Relaxed structures: Pnma PbBi2S4(001) on F-43m CdS(110)

1 cell of PbBi2S4(001) on 2 of CdS(110), with [010] along [1-10]; the film is strained by +1.6% and −0.2% in the plane and −0.5% along its normal. The learned potential PET-MAD placed the film on the substrate, for up to three pairs of terminations. DFT then relaxed up to 6 Å on each side of the interface, with the rest of the substrate held and the rest of the film rigid, and the same atoms of each slab alone.

The interface (16 Bi, 22 Cd, 8 Pb and 54 S atoms), relaxed in r2SCAN+rVV10:
100
Lattice="4.1451 0 0 0 11.7241 0 0 0 64" pbc="T T F"
S 2.08 1.59 6.667
S 2.08 7.452 6.667
Cd 0.007 0.443 7.316
Cd 0.007 6.305 7.316
Cd 2.078 2.964 8.764
Cd 2.078 8.827 8.764
S 0.005 4.418 8.933
S 0.005 10.28 8.933
S 2.076 1.511 10.905
S 2.076 7.373 10.905
Cd 0.003 0.048 10.999
Cd 0.003 5.91 10.999
Cd 2.072 2.931 13.009
S 0 4.396 13.009
Cd 2.072 8.793 13.009
S 0 10.258 13.009
Cd 0 0 15.081
S 2.072 1.466 15.081
Cd 0 5.862 15.081
S 2.072 7.327 15.081
Cd 2.072 2.931 17.154
S 0 4.396 17.154
Cd 2.072 8.793 17.154
S 0 10.258 17.154
Cd 0 0 19.227
S 2.072 1.466 19.227
Cd 0 5.862 19.227
S 2.072 7.327 19.227
Cd 2.072 2.931 21.299
S 0 4.396 21.299
Cd 2.072 8.793 21.299
S 0 10.258 21.299
Cd 0.011 0.181 23.251
S 2.087 7.154 23.258
S 2.084 1.623 23.46
Cd 0.015 5.712 23.465
S 0.03 10.161 25.071
Cd 2.103 8.771 25.158
Cd 2.097 2.952 25.707
S 0.025 4.449 25.699
Cd 0.038 11.396 27.204
S 2.11 1.097 27.395
S 2.109 7.665 27.41
Cd 0.036 6.183 27.54
S 2.121 3.73 29.603
S 0.042 10.463 29.601
S 0.042 6.748 30.12
Bi 2.113 8.643 30.052
Pb 2.117 0.991 30.248
Bi 0.047 4.433 31.232
S 0.047 1.471 32.43
S 2.118 9.369 32.869
S 2.12 5.433 33.028
Bi 0.047 10.786 33.942
Bi 2.121 2.795 34.163
Pb 0.047 6.455 34.774
S 2.119 0.468 35.492
S 0.048 3.755 35.643
S 0.044 9.617 36.735
S 2.12 6.335 36.89
Pb 0.048 0.591 37.6
Bi 2.115 8.611 38.241
Bi 0.044 4.725 38.358
S 2.118 2.928 38.478
S 2.118 11.3 39.627
S 0.043 7.527 39.974
S 0.044 4.186 41.117
Bi 2.115 2.392 41.233
Bi 0.042 10.229 41.363
Pb 2.115 6.519 42.01
S 0.043 0.782 42.711
S 2.114 9.218 42.871
S 2.118 3.359 43.95
S 0.042 6.65 44.109
Pb 2.113 0.664 44.823
Bi 0.048 4.366 45.452
Bi 2.117 8.255 45.583
S 0.044 10.051 45.715
S 0.044 1.68 46.853
S 2.119 5.438 47.198
S 2.117 8.796 48.343
Bi 0.046 10.588 48.473
Bi 2.119 2.743 48.595
Pb 0.047 6.455 49.226
S 2.119 0.468 49.945
S 0.048 3.755 50.095
S 0.044 9.617 51.187
S 2.12 6.335 51.343
Pb 0.048 0.591 52.053
Bi 2.114 8.597 52.59
S 2.12 2.899 52.907
Bi 0.048 4.638 53.001
S 2.117 11.369 54.05
S 0.043 7.386 54.388
Bi 2.12 2.022 55.609
S 0.047 4.091 55.653
Bi 0.044 10.224 55.952
Pb 2.119 6.6 56.151
S 0.045 0.81 57.101
S 2.117 9.124 57.333

The strained slab of Pnma PbBi2S4(001) alone (16 Bi, 8 Pb and 32 S atoms), relaxed in r2SCAN+rVV10:
56
Lattice="4.1451 0 0 0 11.7241 0 0 0 40.96" pbc="T T F"
S 2.124 3.238 6.58
S 0.051 6.662 6.813
Pb 2.124 0.705 7.753
Bi 0.051 4.343 7.947
S 0.05 9.954 8.244
Bi 2.122 7.876 8.297
S 0.051 1.51 9.517
S 2.124 5.496 9.85
Bi 0.051 10.501 10.925
S 2.123 8.743 10.996
Bi 2.125 2.725 11.307
Pb 0.051 6.445 11.838
S 2.123 0.458 12.557
S 0.052 3.746 12.707
S 0.048 9.607 13.8
S 2.124 6.325 13.955
Pb 0.052 0.581 14.665
Bi 2.119 8.601 15.305
Bi 0.049 4.716 15.423
S 2.122 2.918 15.543
S 2.123 11.291 16.692
S 0.047 7.517 17.038
S 0.049 4.177 18.181
Bi 2.119 2.382 18.297
Bi 0.046 10.219 18.428
Pb 2.119 6.509 19.075
S 0.047 0.772 19.775
S 2.118 9.208 19.935
S 2.122 3.349 21.014
S 0.046 6.64 21.174
Pb 2.117 0.654 21.887
Bi 0.052 4.357 22.516
Bi 2.121 8.245 22.648
S 0.048 10.041 22.779
S 0.048 1.671 23.918
S 2.124 5.429 24.262
S 2.121 8.787 25.408
Bi 0.05 10.578 25.538
Bi 2.123 2.733 25.659
Pb 0.051 6.445 26.29
S 2.123 0.458 27.009
S 0.052 3.746 27.16
S 0.048 9.607 28.252
S 2.124 6.325 28.407
Pb 0.052 0.581 29.117
Bi 2.118 8.588 29.655
S 2.124 2.889 29.972
Bi 0.052 4.629 30.066
S 2.121 11.359 31.114
S 0.048 7.376 31.452
Bi 2.124 2.012 32.674
S 0.051 4.081 32.718
Bi 0.049 10.214 33.016
Pb 2.123 6.591 33.216
S 0.049 0.8 34.165
S 2.121 9.115 34.397
